Relaxed surfaces of PbAl2Te4 (I422)

Miller indices refer to the conventional cell with roughly a = 8.2 Å, c = 6.7 Å. A slab's termination, or an adsorbate's site, needn't be the most stable one. Unless it was free, the lattice is the bulk crystal's, which may come from another functional.

A (100) slab (8 Al, 4 Pb and 16 Te atoms), relaxed in r2SCAN+rVV10 with the first 10 atoms held:
28
Lattice="6.6873 0 0 0 8.187 0 0 0 29.5741" pbc="T T F"
Pb 0 0 12.74
Al 0 4.093 12.74
Al 3.344 4.093 12.74
Te 1.672 2.657 14.177
Te 5.015 5.53 14.177
Te 5.015 1.437 15.397
Te 1.672 6.75 15.397
Al 0 0 16.834
Al 3.344 0 16.834
Pb 3.344 4.093 16.834
Te 4.946 1.533 7.138
Te 1.741 6.654 7.138
Al 0 0 8.398
Al 3.344 0 8.523
Pb 3.344 4.093 8.927
Te 1.63 1.413 9.971
Te 5.057 6.774 9.971
Te 5.007 2.632 11.327
Te 1.68 5.555 11.327
Te 1.664 1.462 18.247
Te 5.024 6.725 18.247
Te 4.974 2.681 19.603
Te 1.714 5.506 19.603
Pb 0 0 20.647
Al 0 4.093 21.051
Al 3.344 4.093 21.176
Te 1.602 2.561 22.437
Te 5.085 5.626 22.437

A (110) slab (12 Al, 6 Pb and 24 Te atoms), relaxed in r2SCAN+rVV10 with the first 20 atoms held:
42
Lattice="6.6873 0 0 0 11.5781 0 0 0 31.7872" pbc="T T F"
Te 5.015 2.895 12.137
Te 1.672 8.684 12.137
Pb 3.344 0 12.999
Pb 0 5.789 12.999
Te 1.672 2.895 13.862
Te 5.015 8.684 13.862
Te 5.015 0.863 15.894
Al 0 2.895 15.894
Al 3.344 2.895 15.894
Te 5.015 4.927 15.894
Te 1.672 6.652 15.894
Al 0 8.684 15.894
Al 3.344 8.684 15.894
Te 1.672 10.716 15.894
Te 1.672 2.895 17.926
Te 5.015 8.684 17.926
Pb 0 0 18.788
Pb 3.344 5.789 18.788
Te 5.015 2.895 19.651
Te 1.672 8.684 19.651
Pb 0 0 7.872
Te 5.086 2.878 8.017
Te 1.601 8.7 8.017
Al 3.412 3.044 10.034
Al 3.275 8.534 10.034
Al 6.67 2.992 10.105
Te 1.655 4.975 10.099
Te 5.032 6.603 10.099
Al 0.017 8.586 10.105
Te 1.7 0.963 10.175
Te 4.987 10.615 10.175
Te 1.7 4.826 21.612
Te 4.987 6.752 21.612
Te 1.655 0.814 21.688
Al 6.67 2.797 21.682
Al 0.017 8.781 21.682
Te 5.032 10.764 21.688
Al 3.412 2.745 21.753
Al 3.275 8.833 21.753
Te 5.086 2.911 23.77
Te 1.601 8.667 23.77
Pb 0 5.789 23.915

A (310) slab (8 Al, 4 Pb and 16 Te atoms), relaxed in r2SCAN+rVV10 with the first 11 atoms held:
28
Lattice="6.6873 0 0 -3.3436 12.9447 0 0 0 25.8218" pbc="T T F"
Te -1.672 10.742 10.845
Al 0 3.883 11.616
Al 3.344 3.883 11.616
Te 1.672 9.97 12.388
Te 1.672 5.701 12.525
Pb 3.344 0 12.911
Te -1.672 7.244 13.297
Te 5.015 2.975 13.434
Al 0 9.061 14.205
Al 3.344 9.061 14.205
Te 1.672 2.203 14.977
Te -1.65 12.388 7.142
Te 1.782 9.702 8.108
Al 0.001 11.522 8.903
Al 3.364 11.688 8.954
Te 4.995 4.865 9.869
Te 4.923 0.388 10.007
Pb 3.249 8.155 10.378
Te 1.701 2.017 10.846
Te -1.704 10.952 15.043
Pb -0.069 5.018 15.099
Te 1.629 12.638 15.999
Te 1.677 8.262 16.099
Al -0.037 1.56 16.876
Al 3.29 1.561 16.979
Pb 3.434 10.863 17.635
Te 5.004 3.377 17.762
Te 1.565 0.575 18.727
